Relaxed structures: P4/mmm CoPt(001) on R-3m MgCN2(01-12)

7 cells of CoPt(001) on 3 of MgCN2(01-12), with [120] along [20-2-1]; the film is strained by +2.3% and −3.6% in the plane and +0.7% along its normal. The learned potential PET-MAD placed the film on the substrate, for up to three pairs of terminations. DFT then relaxed up to 6 Å on each side of the interface, with the rest of the substrate held and the rest of the film rigid, and the same atoms of each slab alone.

The interface (21 C, 28 Co, 21 Mg, 42 N and 28 Pt atoms), relaxed in r2SCAN+rVV10:
140
Lattice="3.2429 5.0642 0 -6.4857 5.0642 0 0 0 44.8" pbc="T T F"
N -1.623 2.479 6.737
N -4.866 7.543 6.737
N -1.623 7.543 6.737
C -1.621 1.314 7.063
C -4.864 6.379 7.063
C -1.621 6.379 7.063
Mg -3.244 3.781 7.177
Mg -0.001 3.781 7.177
Mg -3.244 8.845 7.177
N -4.865 5.197 7.431
N -1.622 5.197 7.431
N 1.621 5.197 7.431
N -3.244 3.556 9.309
N -0.001 3.556 9.309
N -3.244 8.62 9.309
C -0.001 2.411 9.723
Mg -4.866 4.945 9.672
Mg -1.623 4.945 9.672
Mg 1.62 4.945 9.672
C -3.244 7.475 9.723
C -0.001 7.475 9.723
N -0.001 1.263 10.135
N -3.244 6.327 10.135
N -0.001 6.327 10.135
N -4.864 4.582 11.854
N -1.621 4.582 11.854
N 1.621 4.582 11.854
Mg 0 0.911 12.307
C -1.621 3.443 12.307
C 1.621 3.443 12.307
Mg -3.243 5.975 12.307
Mg 0 5.975 12.307
C -1.621 8.507 12.307
N -1.621 2.304 12.76
N -4.864 7.369 12.76
N -1.621 7.369 12.76
N 0 0.556 14.463
N -3.243 5.62 14.463
N 0 5.62 14.463
Mg -1.621 1.949 14.917
C -3.243 4.481 14.917
C 0 4.481 14.917
Mg -4.864 7.013 14.917
Mg -1.621 7.013 14.917
C -3.243 9.546 14.917
N -3.243 3.343 15.37
N 0 3.343 15.37
N -3.243 8.407 15.37
N -1.621 1.594 17.073
N -4.864 6.658 17.073
N -1.621 6.658 17.073
Mg -3.243 2.988 17.526
Mg 0 2.988 17.526
C -4.864 5.52 17.526
C -1.621 5.52 17.526
C 1.621 5.52 17.526
Mg -3.243 8.052 17.526
N -4.864 4.381 17.979
N -1.621 4.381 17.979
N 1.621 4.381 17.979
N -3.235 2.596 19.679
N 0.008 2.629 19.703
N -3.249 7.698 19.675
C -0.022 1.485 20.134
Mg -4.874 4.021 20.096
Mg -1.626 4.026 20.125
C 0.019 6.525 20.134
C -3.258 6.553 20.105
Mg 1.626 3.97 20.201
N -3.269 5.41 20.531
N -0.044 0.341 20.562
N 0.024 5.388 20.588
N -1.619 8.776 22.194
N -1.625 3.707 22.282
N 1.704 3.617 22.602
C -1.714 7.632 22.612
Mg -0.027 0.047 22.68
C -1.667 2.556 22.702
Mg -3.303 5.07 22.683
Mg -0.013 5.061 22.727
N -1.789 6.488 23.037
N -1.701 1.405 23.112
C 1.627 2.61 23.413
N -5.011 6.363 23.43
Co 0.322 2.285 25.045
Co -4.062 8.734 24.984
Co -4.784 5.183 25.091
Co 1.162 5.955 25.112
Co -2.42 6.519 25.064
Co -3.355 3.113 25.201
Co -1.122 4.388 25.216
Pt -2.081 8.41 26.841
Pt -0.183 0.46 26.877
Pt 0.743 4.076 26.936
Pt -4.348 6.977 26.944
Pt -1.581 2.617 26.998
Pt -2.975 4.815 27.026
Pt -0.654 6.257 26.976
Co 0.287 2.248 28.805
Co -3.473 2.989 28.819
Co -1.101 4.433 28.828
Co -4.866 5.152 28.797
Co 1.216 5.853 28.811
Co -2.481 6.661 28.823
Co -3.87 8.799 28.796
Pt -0.189 0.461 30.68
Pt -1.578 2.631 30.68
Pt 0.738 4.078 30.68
Pt -2.968 4.802 30.68
Pt -0.652 6.249 30.68
Pt -4.358 6.972 30.68
Pt -2.042 8.419 30.68
Co 0.275 2.27 32.549
Co -3.431 2.993 32.549
Co -1.115 4.44 32.549
Co -4.821 5.163 32.549
Co 1.201 5.887 32.549
Co -2.505 6.61 32.549
Co -3.895 8.781 32.549
Pt -0.189 0.461 34.418
Pt -1.578 2.631 34.418
Pt 0.738 4.078 34.418
Pt -2.968 4.802 34.418
Pt -0.652 6.249 34.418
Pt -4.358 6.972 34.418
Pt -2.042 8.419 34.418
Co 0.275 2.27 36.287
Co -3.431 2.993 36.287
Co -1.115 4.44 36.287
Co -4.821 5.163 36.287
Co 1.201 5.887 36.287
Co -2.505 6.61 36.287
Co -3.895 8.781 36.287
Pt -0.189 0.461 38.157
Pt -1.578 2.631 38.157
Pt 0.738 4.078 38.157
Pt -2.968 4.802 38.157
Pt -0.652 6.249 38.157
Pt -4.358 6.972 38.157
Pt -2.042 8.419 38.157

The strained slab of P4/mmm CoPt(001) alone (28 Co and 28 Pt atoms), relaxed in r2SCAN+rVV10:
56
Lattice="3.2429 5.0642 0 -6.4857 5.0642 0 0 0 26.88" pbc="T T F"
Co 0.273 2.23 6.936
Co -3.433 2.953 6.936
Co -1.117 4.4 6.936
Co -4.823 5.124 6.936
Co 1.199 5.847 6.936
Co -2.507 6.571 6.936
Co -3.896 8.741 6.936
Pt -0.19 0.421 8.768
Pt -1.58 2.592 8.768
Pt 0.736 4.039 8.768
Pt -2.97 4.762 8.768
Pt -0.654 6.209 8.768
Pt -4.36 6.933 8.768
Pt -2.043 8.379 8.768
Co 0.273 2.23 10.632
Co -3.433 2.954 10.632
Co -1.117 4.4 10.632
Co -4.823 5.124 10.632
Co 1.199 5.847 10.632
Co -2.507 6.571 10.632
Co -3.896 8.741 10.633
Pt -0.19 0.421 12.505
Pt -1.58 2.592 12.505
Pt 0.736 4.039 12.505
Pt -2.97 4.762 12.505
Pt -0.654 6.209 12.505
Pt -4.36 6.932 12.505
Pt -2.043 8.379 12.505
Co 0.273 2.23 14.375
Co -3.433 2.953 14.375
Co -1.117 4.4 14.375
Co -4.823 5.124 14.375
Co 1.199 5.847 14.375
Co -2.507 6.571 14.375
Co -3.896 8.741 14.375
Pt -0.19 0.421 16.244
Pt -1.58 2.592 16.244
Pt 0.736 4.039 16.244
Pt -2.97 4.762 16.244
Pt -0.654 6.209 16.244
Pt -4.36 6.932 16.244
Pt -2.043 8.379 16.244
Co 0.273 2.23 18.113
Co -3.433 2.953 18.113
Co -1.117 4.4 18.113
Co -4.823 5.124 18.113
Co 1.199 5.847 18.113
Co -2.507 6.571 18.113
Co -3.896 8.741 18.113
Pt -0.19 0.421 19.982
Pt -1.58 2.592 19.982
Pt 0.736 4.039 19.982
Pt -2.97 4.762 19.982
Pt -0.654 6.209 19.982
Pt -4.36 6.932 19.982
Pt -2.043 8.379 19.982

The interface (21 C, 28 Co, 21 Mg, 42 N and 28 Pt atoms), relaxed in r2SCAN+rVV10:
140
Lattice="3.2429 5.0642 0 -6.4857 5.0642 0 0 0 44.8" pbc="T T F"
N -1.623 2.479 6.531
N -4.866 7.543 6.531
N -1.623 7.543 6.531
C -1.621 1.314 6.857
C -4.864 6.379 6.857
C -1.621 6.379 6.857
Mg -3.244 3.781 6.971
Mg -0.001 3.781 6.971
Mg -3.244 8.845 6.971
N -4.865 5.197 7.224
N -1.622 5.197 7.224
N 1.621 5.197 7.224
N -3.244 3.556 9.103
N -0.001 3.556 9.103
N -3.244 8.62 9.103
C -0.001 2.411 9.516
Mg -4.866 4.945 9.466
Mg -1.623 4.945 9.466
Mg 1.62 4.945 9.466
C -3.244 7.475 9.516
C -0.001 7.475 9.516
N -0.001 1.263 9.929
N -3.244 6.327 9.929
N -0.001 6.327 9.929
N -4.864 4.582 11.648
N -1.621 4.582 11.648
N 1.621 4.582 11.648
Mg 0 0.911 12.101
C -1.621 3.443 12.101
C 1.621 3.443 12.101
Mg -3.243 5.975 12.101
Mg 0 5.975 12.101
C -1.621 8.507 12.101
N -1.621 2.304 12.554
N -4.864 7.369 12.554
N -1.621 7.369 12.554
N 0 0.556 14.257
N -3.243 5.62 14.257
N 0 5.62 14.257
Mg -1.621 1.949 14.71
C -3.243 4.481 14.71
C 0 4.481 14.71
Mg -4.864 7.013 14.71
Mg -1.621 7.013 14.71
C -3.243 9.546 14.71
N -3.243 3.343 15.163
N 0 3.343 15.163
N -3.243 8.407 15.163
N -1.621 1.594 16.867
N -4.864 6.658 16.867
N -1.621 6.658 16.867
Mg -3.243 2.988 17.32
Mg 0 2.988 17.32
C -4.864 5.52 17.32
C -1.621 5.52 17.32
C 1.621 5.52 17.32
Mg -3.243 8.052 17.32
N -4.864 4.381 17.773
N -1.621 4.381 17.773
N 1.621 4.381 17.773
N -3.248 2.63 19.481
N 0.004 2.618 19.478
N -3.242 7.693 19.485
C 0.002 1.48 19.927
Mg -4.869 4.016 19.939
Mg -1.623 4.026 19.918
Mg 1.623 4.022 19.922
C -3.253 6.55 19.923
C 0.002 6.548 19.909
N 0.008 5.404 20.335
N 0 0.343 20.377
N -3.263 5.409 20.359
N -1.611 3.705 22.06
N 1.624 3.687 22.111
N -1.631 8.741 22.147
Mg -0.017 0.025 22.547
C -1.644 2.549 22.465
C 1.614 2.535 22.521
Mg -3.248 5.067 22.524
Mg -0.002 5.072 22.506
C -1.629 7.574 22.528
N -1.68 1.396 22.866
N -4.88 6.441 22.919
N -1.63 6.402 22.872
Pt -1.302 5.643 25.193
Pt -4.984 6.354 25.225
Pt -2.168 2.01 25.27
Pt 0.132 3.491 25.292
Pt -3.581 4.179 25.287
Pt 2.426 4.886 25.351
Pt -2.641 7.835 25.389
Co -1.724 3.846 27.037
Co -0.313 1.67 27.072
Co 1.946 3.055 27.086
Co -5.42 4.603 27.08
Co 0.496 5.282 27.066
Co -3.153 5.978 27.073
Co -0.749 7.411 27.069
Pt -2.19 2.02 28.966
Pt 0.117 3.468 28.984
Pt -3.589 4.183 28.983
Pt 2.422 4.905 28.964
Pt -1.284 5.631 28.977
Pt -4.98 6.357 28.994
Pt -2.653 7.812 28.963
Co -0.347 1.656 30.82
Co 1.97 3.103 30.82
Co -1.736 3.826 30.82
Co -5.442 4.55 30.82
Co 0.58 5.273 30.82
Co -3.126 5.997 30.82
Co -0.81 7.443 30.82
Pt -2.2 2.018 32.689
Pt 0.117 3.464 32.689
Pt -3.59 4.188 32.689
Pt 2.433 4.911 32.689
Pt -1.273 5.635 32.689
Pt -4.979 6.358 32.689
Pt -2.663 7.805 32.689
Co -0.347 1.656 34.558
Co 1.97 3.103 34.558
Co -1.736 3.826 34.558
Co -5.442 4.55 34.558
Co 0.58 5.273 34.558
Co -3.126 5.997 34.558
Co -0.81 7.443 34.558
Pt -2.2 2.018 36.428
Pt 0.117 3.464 36.428
Pt -3.59 4.188 36.428
Pt 2.433 4.911 36.428
Pt -1.273 5.635 36.428
Pt -4.979 6.358 36.428
Pt -2.663 7.805 36.428
Co -0.347 1.656 38.297
Co 1.97 3.103 38.297
Co -1.736 3.826 38.297
Co -5.442 4.55 38.297
Co 0.58 5.273 38.297
Co -3.126 5.997 38.297
Co -0.81 7.443 38.297

The strained slab of P4/mmm CoPt(001) alone (28 Co and 28 Pt atoms), relaxed in r2SCAN+rVV10:
56
Lattice="3.2429 5.0642 0 -6.4857 5.0642 0 0 0 26.88" pbc="T T F"
Pt -2.201 2.012 6.967
Pt 0.115 3.459 6.967
Pt -3.591 4.182 6.966
Pt 2.432 4.906 6.967
Pt -1.274 5.629 6.967
Pt -4.98 6.353 6.967
Pt -2.664 7.8 6.966
Co -0.347 1.65 8.738
Co 1.97 3.097 8.739
Co -1.739 3.821 8.739
Co -5.443 4.543 8.739
Co 0.578 5.267 8.738
Co -3.127 5.991 8.739
Co -0.812 7.438 8.739
Pt -2.201 2.011 10.659
Pt 0.115 3.459 10.659
Pt -3.591 4.182 10.659
Pt 2.432 4.906 10.659
Pt -1.275 5.629 10.659
Pt -4.981 6.353 10.659
Pt -2.664 7.8 10.659
Co -0.348 1.65 12.505
Co 1.968 3.097 12.505
Co -1.738 3.821 12.505
Co -5.444 4.544 12.505
Co 0.578 5.267 12.505
Co -3.128 5.991 12.505
Co -0.811 7.438 12.505
Pt -2.201 2.012 14.375
Pt 0.115 3.459 14.375
Pt -3.591 4.182 14.375
Pt 2.432 4.906 14.375
Pt -1.275 5.629 14.375
Pt -4.981 6.353 14.375
Pt -2.664 7.8 14.375
Co -0.348 1.65 16.244
Co 1.968 3.097 16.244
Co -1.738 3.821 16.244
Co -5.444 4.544 16.244
Co 0.578 5.267 16.244
Co -3.128 5.991 16.244
Co -0.811 7.438 16.244
Pt -2.201 2.012 18.113
Pt 0.115 3.459 18.113
Pt -3.591 4.182 18.113
Pt 2.432 4.906 18.113
Pt -1.275 5.629 18.113
Pt -4.981 6.353 18.113
Pt -2.664 7.8 18.113
Co -0.348 1.65 19.982
Co 1.968 3.097 19.982
Co -1.738 3.821 19.982
Co -5.444 4.544 19.982
Co 0.578 5.267 19.982
Co -3.128 5.991 19.982
Co -0.811 7.438 19.982
